Relaxed structures: C2/m In2Si2O7(110) on Pm-3m PbTiO3(100)

3 cells of In2Si2O7(110) on 5 of PbTiO3(100), with [1-10] along [011]; the film is strained by +4.1% and −2.5% in the plane and −0.7% along its normal. The learned potential PET-MAD placed the film on the substrate, for up to three pairs of terminations. DFT then relaxed up to 6 Å on each side of the interface, with the rest of the substrate held and the rest of the film rigid, and the same atoms of each slab alone.

The interface (24 In, 159 O, 25 Pb, 24 Si and 25 Ti atoms), relaxed in r2SCAN+rVV10:
257
Lattice="3.9296 3.9296 0 -11.7887 7.8592 0 0 0 53.76" pbc="T T F"
O -2.101 1.958 7.189
O 1.829 1.958 7.189
Pb -3.491 3.977 7.204
Pb 0.438 3.977 7.204
O -6.03 5.887 7.189
O -2.101 5.888 7.189
Pb -11.351 7.907 7.204
Pb -7.421 7.907 7.204
Pb -3.491 7.907 7.204
O -6.03 9.817 7.189
O -0.039 1.934 9.11
Ti -1.837 1.986 9.063
O -2.087 3.921 9.072
O 1.842 3.921 9.072
O -7.899 5.864 9.11
Ti -5.766 5.916 9.063
O -3.969 5.864 9.11
Ti -1.836 5.916 9.063
O -0.039 5.864 9.11
O -9.947 7.851 9.072
O -6.017 7.851 9.072
O -2.087 7.851 9.072
Ti -9.696 9.846 9.063
O -7.899 9.793 9.11
Ti -5.766 9.846 9.063
O -2.051 1.951 11.086
O 1.879 1.951 11.086
Pb -3.72 3.962 11.118
Pb 0.21 3.962 11.118
O -5.98 5.88 11.086
O -2.051 5.88 11.086
Pb -11.579 7.891 11.118
Pb -7.649 7.891 11.118
Pb -3.72 7.891 11.118
O -5.981 9.81 11.086
Ti -1.965 1.965 13.046
O 0 1.965 13.046
Ti 1.965 1.965 13.046
O -5.894 3.93 13.046
O -1.965 3.93 13.046
O 1.965 3.93 13.046
O -7.859 5.894 13.046
Ti -5.894 5.894 13.046
O -3.93 5.894 13.046
Ti -1.965 5.894 13.046
O 0 5.894 13.046
O -9.824 7.859 13.046
O -5.894 7.859 13.046
O -7.859 9.824 13.046
Ti -5.894 9.824 13.046
Pb 0 0 15.011
O -1.965 1.965 15.011
O 1.965 1.965 15.011
Pb -3.93 3.93 15.011
Pb 0 3.93 15.011
O -5.894 5.894 15.011
O -1.965 5.894 15.011
Pb -7.859 7.859 15.011
Pb -3.93 7.859 15.011
O -5.894 9.824 15.011
Ti -1.965 1.965 16.976
O 0 1.965 16.976
Ti 1.965 1.965 16.976
O -5.894 3.93 16.976
O -1.965 3.93 16.976
O 1.965 3.93 16.976
O -7.859 5.894 16.976
Ti -5.894 5.894 16.976
O -3.93 5.894 16.976
Ti -1.965 5.894 16.976
O 0 5.894 16.976
O -9.824 7.859 16.976
O -5.894 7.859 16.976
O -7.859 9.824 16.976
Ti -5.894 9.824 16.976
Pb 0 0 18.941
O -1.965 1.965 18.941
O 1.965 1.965 18.941
Pb -3.93 3.93 18.941
Pb 0 3.93 18.941
O -5.894 5.894 18.941
O -1.965 5.894 18.941
Pb -7.859 7.859 18.941
Pb -3.93 7.859 18.941
O -5.894 9.824 18.941
O -5.927 3.952 20.831
O 0.053 5.912 20.846
O -7.833 9.833 20.803
Ti -2.045 2.004 20.905
Ti 1.926 2.007 20.864
O -1.891 3.932 20.893
O 2.072 3.955 20.918
Ti -5.919 5.778 20.873
O -7.89 5.912 20.906
O -3.948 5.911 20.935
O -5.928 7.865 20.879
Ti -5.903 9.743 20.867
O 0.073 1.995 20.958
Ti -1.996 5.855 20.971
O -9.793 7.866 20.982
Pb -7.906 7.864 22.681
Pb -7.849 11.754 22.661
O -1.853 6.018 22.788
O -1.909 2.05 22.941
O -5.998 5.98 22.875
Pb -4 7.545 22.878
O -9.497 9.844 22.894
O -6.194 9.678 22.968
Pb -0.186 4.039 23.051
Pb -3.888 3.731 23.361
O -3.977 5.806 24.515
O 0.209 2.127 24.572
O -8.079 5.61 24.67
Ti -6.23 5.673 24.693
O -9.82 7.851 24.727
Ti -9.769 9.827 24.732
Ti -1.624 1.762 24.822
O 2.203 3.909 24.82
Ti -5.942 10.014 24.823
O -1.659 4.343 24.855
O -1.915 7.76 24.96
Ti -2.349 5.924 25.294
O -7.872 9.76 25.307
O -3.279 2.336 25.361
O -5.944 7.173 25.64
O -1.041 1.931 26.872
O 1.706 1.907 26.946
O -5.906 9.845 26.875
O -3.553 5.823 26.995
O -1.104 5.849 27.211
O -7.212 5.325 27.345
In -7.987 10.142 27.376
In -3.036 2.394 27.451
In -5.5 6.437 27.54
Si 0.306 1.738 27.775
Si -4.727 9.54 27.944
Si -2.401 5.651 28.122
O 0.167 0.223 28.46
O -2.58 4.129 28.691
O -5.233 8.171 28.738
O -8.689 6.9 28.936
O 0.28 2.855 28.969
O -2.48 6.795 29.244
O 1.168 5.409 29.36
O -7.924 9.417 29.375
O -5.273 5.441 29.461
Si 0.758 3.986 30.045
Si -8.351 7.992 30.08
Si -5.777 4.064 30.17
In -7.685 11.346 30.559
In -2.432 3.447 30.66
In -5.029 7.414 30.684
O 2.009 3.375 30.9
O -4.539 3.372 30.965
O -7.157 7.356 30.979
O -9.696 8.148 30.996
O -0.509 4.17 31.062
O -3.123 8.18 31.164
O -0.046 1.252 32.144
O -2.666 5.181 32.144
O -5.285 9.111 32.144
O -2.584 1.991 32.153
O -5.204 5.92 32.153
O -7.824 9.85 32.153
In 1.886 1.939 32.556
In -7.283 5.869 32.556
In -0.734 5.869 32.556
Si -1.38 1.398 33.066
Si -4 5.327 33.066
Si -6.62 9.257 33.066
O -4.37 3.895 33.773
O 2.179 3.895 33.773
O -6.99 7.825 33.773
O -1.103 2.56 34.161
O -3.722 6.49 34.161
O -6.342 10.419 34.161
O -6.998 5.159 34.538
O -0.449 5.159 34.538
O -9.618 9.089 34.538
Si -0.819 3.728 35.248
Si -9.988 7.658 35.248
Si -3.438 7.658 35.248
In -4.084 3.184 35.756
In 2.465 3.184 35.756
In -6.704 7.114 35.756
O 0.386 3.136 36.16
O -2.152 3.875 36.171
O -8.783 7.066 36.16
O -2.234 7.066 36.16
O -11.321 7.805 36.171
O -4.772 7.805 36.171
O -4.281 4.873 37.285
O 2.268 4.873 37.285
O -6.819 5.612 37.295
O -0.27 5.612 37.295
O -6.901 8.802 37.285
O -9.439 9.541 37.295
In 0.271 1.63 37.697
In -2.349 5.56 37.697
In -4.969 9.489 37.697
Si -5.615 5.018 38.207
Si 0.934 5.018 38.207
Si -8.235 8.948 38.207
O 0.564 3.586 38.914
O -8.605 7.516 38.914
O -2.056 7.516 38.914
O -2.718 2.252 39.302
O -5.337 6.181 39.302
O -7.957 10.111 39.302
O 0.556 0.921 39.679
O -2.064 4.851 39.679
O -4.684 8.78 39.679
Si -2.434 3.42 40.389
Si -5.053 7.349 40.389
Si -7.673 11.279 40.389
In 0.85 2.876 40.897
In -8.319 6.805 40.897
In -1.77 6.805 40.897
O -1.229 2.827 41.301
O -3.768 3.567 41.312
O 2.782 3.567 41.312
O -3.849 6.757 41.301
O -6.387 7.496 41.312
O -6.469 10.687 41.301
O -5.916 4.569 42.355
O 0.633 4.569 42.355
O -8.536 8.498 42.355
O 0.731 1.464 42.528
O -1.888 5.393 42.528
O -4.508 9.323 42.528
In -1.372 1.311 42.828
In -3.992 5.241 42.828
In -6.612 9.171 42.828
Si -0.648 4.733 43.347
Si -9.817 8.663 43.347
Si -3.268 8.663 43.347
O -1.119 3.301 43.973
O -10.288 7.231 43.973
O -3.739 7.231 43.973
O -6.709 5.803 44.47
O -0.16 5.803 44.47
O -9.329 9.733 44.47
O -3.948 4.535 44.884
O 2.601 4.535 44.884
O -6.568 8.465 44.884
Si -4.146 3.038 45.626
Si 2.403 3.038 45.626
Si -6.766 6.968 45.626
In -0.965 2.49 45.89
In -3.585 6.419 45.89
In -6.205 10.349 45.89
O 0.963 2.918 46.37
O -8.206 6.848 46.37
O -1.657 6.848 46.37
O -2.841 2.877 46.584
O -5.46 6.806 46.584
O -8.08 10.736 46.584

The strained slab of C2/m In2Si2O7(110) alone (24 In, 84 O and 24 Si atoms), relaxed in r2SCAN+rVV10:
132
Lattice="3.9296 3.9296 0 -11.7887 7.8592 0 0 0 33.6" pbc="T T F"
O -0.96 1.924 6.949
O -3.579 5.854 6.949
O -6.199 9.783 6.949
O 1.785 1.895 7.172
O -7.384 5.825 7.172
O -0.834 5.825 7.172
In -2.833 2.316 7.633
In -5.453 6.245 7.633
In -8.073 10.175 7.633
Si 0.344 1.765 7.912
Si -2.276 5.695 7.912
Si -4.896 9.625 7.912
O 0.149 0.265 8.65
O -2.471 4.195 8.65
O -5.091 8.125 8.65
O 0.279 2.923 9.073
O -8.89 6.853 9.073
O -2.341 6.853 9.073
O -5.307 5.432 9.548
O 1.242 5.432 9.548
O -7.927 9.361 9.548
Si -5.776 4.001 10.183
Si 0.773 4.001 10.183
Si -8.395 7.93 10.183
In -2.429 3.492 10.701
In -5.049 7.421 10.701
In -7.669 11.351 10.701
O -4.533 3.348 11.005
O 2.016 3.348 11.005
O -7.152 7.278 11.005
O -0.506 4.17 11.178
O -9.675 8.099 11.178
O -3.126 8.099 11.178
O -0.035 1.243 12.217
O -2.574 1.982 12.227
O -2.655 5.172 12.217
O -5.193 5.911 12.227
O -5.275 9.102 12.217
O -7.813 9.841 12.227
In 1.896 1.93 12.629
In -7.273 5.859 12.629
In -0.723 5.859 12.629
Si -1.37 1.389 13.139
Si -3.989 5.318 13.139
Si -6.609 9.248 13.139
O -4.36 3.886 13.847
O 2.19 3.886 13.847
O -6.979 7.816 13.847
O -1.092 2.551 14.234
O -3.712 6.481 14.234
O -6.331 10.41 14.234
O -6.988 5.15 14.611
O -0.439 5.15 14.611
O -9.607 9.08 14.611
Si -0.808 3.719 15.321
Si -9.977 7.649 15.321
Si -3.428 7.649 15.321
In -4.074 3.175 15.829
In 2.475 3.175 15.829
In -6.694 7.105 15.829
O 0.396 3.127 16.233
O -2.142 3.866 16.245
O -8.773 7.057 16.233
O -2.224 7.057 16.233
O -11.311 7.796 16.245
O -4.762 7.796 16.245
O -4.27 4.864 17.358
O 2.279 4.863 17.358
O -6.809 5.602 17.368
O -0.259 5.602 17.368
O -6.89 8.793 17.358
O -9.428 9.532 17.368
In 0.281 1.621 17.771
In -2.339 5.551 17.771
In -4.958 9.48 17.771
Si -5.605 5.009 18.281
Si 0.945 5.009 18.281
Si -8.224 8.939 18.281
O 0.574 3.577 18.988
O -8.595 7.507 18.988
O -2.045 7.507 18.988
O -2.707 2.242 19.375
O -5.327 6.172 19.375
O -7.947 10.102 19.375
O 0.566 0.912 19.753
O -2.054 4.842 19.753
O -4.673 8.771 19.753
Si -2.423 3.411 20.463
Si -5.043 7.34 20.463
Si -7.663 11.27 20.463
In 0.86 2.867 20.971
In -8.309 6.796 20.971
In -1.759 6.796 20.971
O -1.219 2.818 21.375
O -3.757 3.558 21.386
O 2.792 3.558 21.386
O -3.839 6.748 21.375
O -6.377 7.487 21.386
O -6.458 10.677 21.375
O -5.906 4.56 22.429
O 0.644 4.56 22.429
O -8.525 8.489 22.429
O 0.742 1.455 22.601
O -1.878 5.384 22.601
O -4.498 9.314 22.601
In -1.362 1.302 22.901
In -3.981 5.232 22.901
In -6.601 9.161 22.901
Si -0.638 4.724 23.42
Si -9.807 8.654 23.42
Si -3.258 8.654 23.42
O -1.108 3.292 24.047
O -10.277 7.222 24.047
O -3.728 7.222 24.047
O -6.699 5.794 24.543
O -0.149 5.794 24.543
O -9.319 9.724 24.543
O -3.938 4.526 24.957
O 2.612 4.526 24.957
O -6.557 8.456 24.957
Si -4.136 3.029 25.699
Si 2.414 3.029 25.699
Si -6.755 6.959 25.699
In -0.955 2.48 25.964
In -3.575 6.41 25.964
In -6.194 10.339 25.964
O 0.973 2.909 26.443
O -8.196 6.839 26.443
O -1.646 6.839 26.443
O -2.83 2.868 26.658
O -5.45 6.797 26.658
O -8.07 10.727 26.658

The interface (24 In, 159 O, 25 Pb, 24 Si and 25 Ti atoms), relaxed in r2SCAN+rVV10:
257
Lattice="3.9296 3.9296 0 -11.7887 7.8592 0 0 0 53.76" pbc="T T F"
O 0.057 2.022 6.887
O -5.832 3.98 6.891
O -1.902 3.98 6.891
O 2.028 3.98 6.891
O -7.802 5.951 6.887
O -3.872 5.951 6.887
O 0.057 5.951 6.887
O -9.761 7.91 6.891
O -5.832 7.91 6.891
O -7.802 9.881 6.887
Ti -2.044 1.895 7.031
Ti 1.885 1.895 7.031
Ti -5.974 5.824 7.031
Ti -2.044 5.824 7.031
Ti -5.974 9.754 7.031
Pb -4.052 3.828 8.722
Pb -0.122 3.829 8.722
Pb 3.807 3.828 8.722
Pb -7.982 7.758 8.722
Pb -4.052 7.758 8.722
O -1.912 2.011 8.855
O -5.841 5.941 8.855
O -1.912 5.941 8.855
O -9.771 9.871 8.855
O -5.841 9.871 8.855
Ti -2.035 1.903 10.876
Ti 1.895 1.903 10.876
O 0.043 2.012 10.854
O -5.838 3.965 10.855
O -1.908 3.965 10.855
O 2.021 3.965 10.855
Ti -5.965 5.833 10.876
Ti -2.035 5.833 10.876
O -7.817 5.941 10.854
O -3.887 5.941 10.854
O 0.042 5.941 10.854
O -9.768 7.894 10.855
O -5.838 7.894 10.855
Ti -5.965 9.762 10.876
O -7.817 9.871 10.854
Pb 0 0 12.796
O -1.965 1.965 12.796
O 1.965 1.965 12.796
Pb -3.93 3.93 12.796
Pb 0 3.93 12.796
O -5.894 5.894 12.796
O -1.965 5.894 12.796
Pb -7.859 7.859 12.796
Pb -3.93 7.859 12.796
O -5.894 9.824 12.796
Ti -1.965 1.965 14.761
O 0 1.965 14.761
Ti 1.965 1.965 14.761
O -5.894 3.93 14.761
O -1.965 3.93 14.761
O 1.965 3.93 14.761
O -7.859 5.894 14.761
Ti -5.894 5.894 14.761
O -3.93 5.894 14.761
Ti -1.965 5.894 14.761
O 0 5.894 14.761
O -9.824 7.859 14.761
O -5.894 7.859 14.761
O -7.859 9.824 14.761
Ti -5.894 9.824 14.761
Pb 0 0 16.726
O -1.965 1.965 16.726
O 1.965 1.965 16.726
Pb -3.93 3.93 16.726
Pb 0 3.93 16.726
O -5.894 5.894 16.726
O -1.965 5.894 16.726
Pb -7.859 7.859 16.726
Pb -3.93 7.859 16.726
O -5.894 9.824 16.726
Ti -1.965 1.965 18.69
O 0 1.965 18.69
Ti 1.965 1.965 18.69
O -5.894 3.93 18.69
O -1.965 3.93 18.69
O 1.965 3.93 18.69
O -7.859 5.894 18.69
Ti -5.894 5.894 18.69
O -3.93 5.894 18.69
Ti -1.965 5.894 18.69
O 0 5.894 18.69
O -9.824 7.859 18.69
O -5.894 7.859 18.69
O -7.859 9.824 18.69
Ti -5.894 9.824 18.69
Pb -4.059 4.035 20.581
Pb -4.158 7.967 20.639
O -1.922 1.982 20.663
Pb -0.078 3.736 20.653
Pb 3.735 3.874 20.705
O -5.747 5.855 20.663
O -1.979 5.872 20.661
Pb -8.064 7.847 20.69
O -5.801 9.828 20.658
O -9.755 9.856 20.657
Ti -2.016 5.903 22.453
O 0.024 1.993 22.558
O -7.783 5.996 22.622
O -5.645 7.856 22.625
Ti 1.817 1.931 22.71
Ti -2.123 2.016 22.712
O -1.903 3.929 22.7
O 2.119 3.925 22.655
Ti -5.974 5.885 22.729
O -2.055 7.792 22.726
O -9.782 7.85 22.682
O -7.805 9.739 22.682
O -3.827 5.726 22.801
O -0.056 5.875 22.774
Ti -5.99 9.815 22.764
Pb -4.132 7.83 24.44
O -1.8 1.94 24.55
Pb 3.393 3.9 24.607
O -5.733 5.935 24.564
O -5.676 9.779 24.604
O -9.76 9.851 24.58
Pb -0.388 3.927 24.675
Pb -8.272 7.9 24.669
Pb -4.177 4.125 24.788
O -2.224 5.146 25.523
O -9.426 8.191 27.128
O -3.011 8.27 27.147
O -0.188 4.131 27.173
O 2.534 4.18 27.323
O -6.768 8.13 27.339
O -4.237 4.286 27.368
In -2.176 4.813 27.574
In 0.498 0.808 27.816
In -4.878 8.652 27.82
Si 1.108 4.085 28.122
Si -5.648 4.153 28.131
Si -8.165 8.038 28.153
O -1.885 6.576 28.817
O 0.948 2.604 28.888
O -8.407 6.563 28.881
O 1.033 5.298 29.2
O -5.713 5.296 29.301
O -8.202 9.216 29.272
O -2.026 3.911 29.592
O -11.199 7.809 29.713
O -4.702 7.803 29.715
Si -2.476 2.501 30.293
Si -5.136 6.373 30.374
Si -7.726 10.318 30.374
In -1.772 5.832 30.819
In 0.849 1.943 30.913
In -8.305 5.852 30.904
O -1.259 1.842 31.171
O -3.878 5.723 31.169
O -6.487 9.666 31.193
O -3.784 2.65 31.261
O -6.395 6.548 31.396
O -9.006 10.481 31.367
O 0.62 3.62 32.387
O -1.918 4.359 32.397
O -8.549 7.549 32.387
O -2 7.549 32.387
O -11.087 8.289 32.397
O -4.538 8.288 32.397
In -3.998 4.307 32.799
In 2.552 4.307 32.799
In -6.617 8.237 32.799
Si -0.714 3.766 33.309
Si -9.883 7.695 33.309
Si -3.334 7.695 33.309
O -1.084 2.334 34.017
O -3.704 6.263 34.017
O -6.324 10.193 34.017
O -6.986 4.929 34.404
O -0.436 4.929 34.404
O -9.605 8.858 34.404
O -3.712 3.598 34.782
O 2.837 3.598 34.782
O -6.332 7.528 34.782
Si -6.702 6.097 35.491
Si -0.153 6.097 35.491
Si -9.322 10.026 35.491
In -0.799 1.623 35.999
In -3.418 5.553 35.999
In -6.038 9.482 35.999
O 1.133 2.314 36.415
O -5.498 5.504 36.403
O 1.052 5.504 36.403
O -8.036 6.244 36.415
O -1.486 6.244 36.415
O -8.117 9.434 36.403
O -0.995 3.311 37.529
O -3.533 4.05 37.538
O 3.016 4.05 37.538
O -10.164 7.241 37.529
O -3.615 7.241 37.529
O -6.153 7.98 37.538
In -5.613 3.999 37.941
In 0.937 3.999 37.941
In -8.232 7.928 37.941
Si -2.329 3.457 38.451
Si -4.949 7.387 38.451
Si -7.569 11.316 38.451
O -2.7 2.025 39.158
O -5.319 5.955 39.158
O -7.939 9.884 39.158
O 0.568 0.69 39.545
O -2.052 4.62 39.545
O -4.671 8.549 39.545
O 1.222 3.289 39.923
O -7.947 7.219 39.923
O -1.398 7.219 39.923
Si 0.852 1.858 40.633
Si -8.317 5.788 40.633
Si -1.768 5.788 40.633
In -5.034 5.244 41.141
In 1.516 5.244 41.141
In -7.653 9.174 41.141
O -7.113 5.196 41.544
O -0.563 5.196 41.544
O -9.732 9.125 41.544
O -0.482 2.005 41.556
O -3.102 5.935 41.556
O -5.721 9.865 41.556
O -2.63 3.007 42.599
O -5.25 6.937 42.599
O -7.87 10.867 42.599
O -5.152 3.832 42.771
O 1.397 3.832 42.771
O -7.772 7.762 42.771
In -0.706 3.68 43.071
In -9.875 7.609 43.071
In -3.326 7.609 43.071
Si -3.912 3.172 43.59
Si 2.638 3.172 43.59
Si -6.532 7.101 43.59
O -7.002 5.67 44.217
O -0.453 5.67 44.217
O -9.622 9.599 44.217
O -3.423 4.242 44.713
O 3.126 4.242 44.713
O -6.043 8.171 44.713
O -0.662 2.974 45.127
O -9.831 6.904 45.127
O -3.282 6.904 45.127
Si -0.86 1.477 45.869
Si -3.48 5.407 45.869
Si -6.1 9.336 45.869
In -6.849 4.858 46.134
In -0.299 4.858 46.134
In -9.468 8.787 46.134
O -4.92 5.287 46.613
O 1.629 5.287 46.613
O -7.54 9.216 46.613
O 0.445 1.315 46.828
O -2.175 5.245 46.828
O -4.794 9.175 46.828
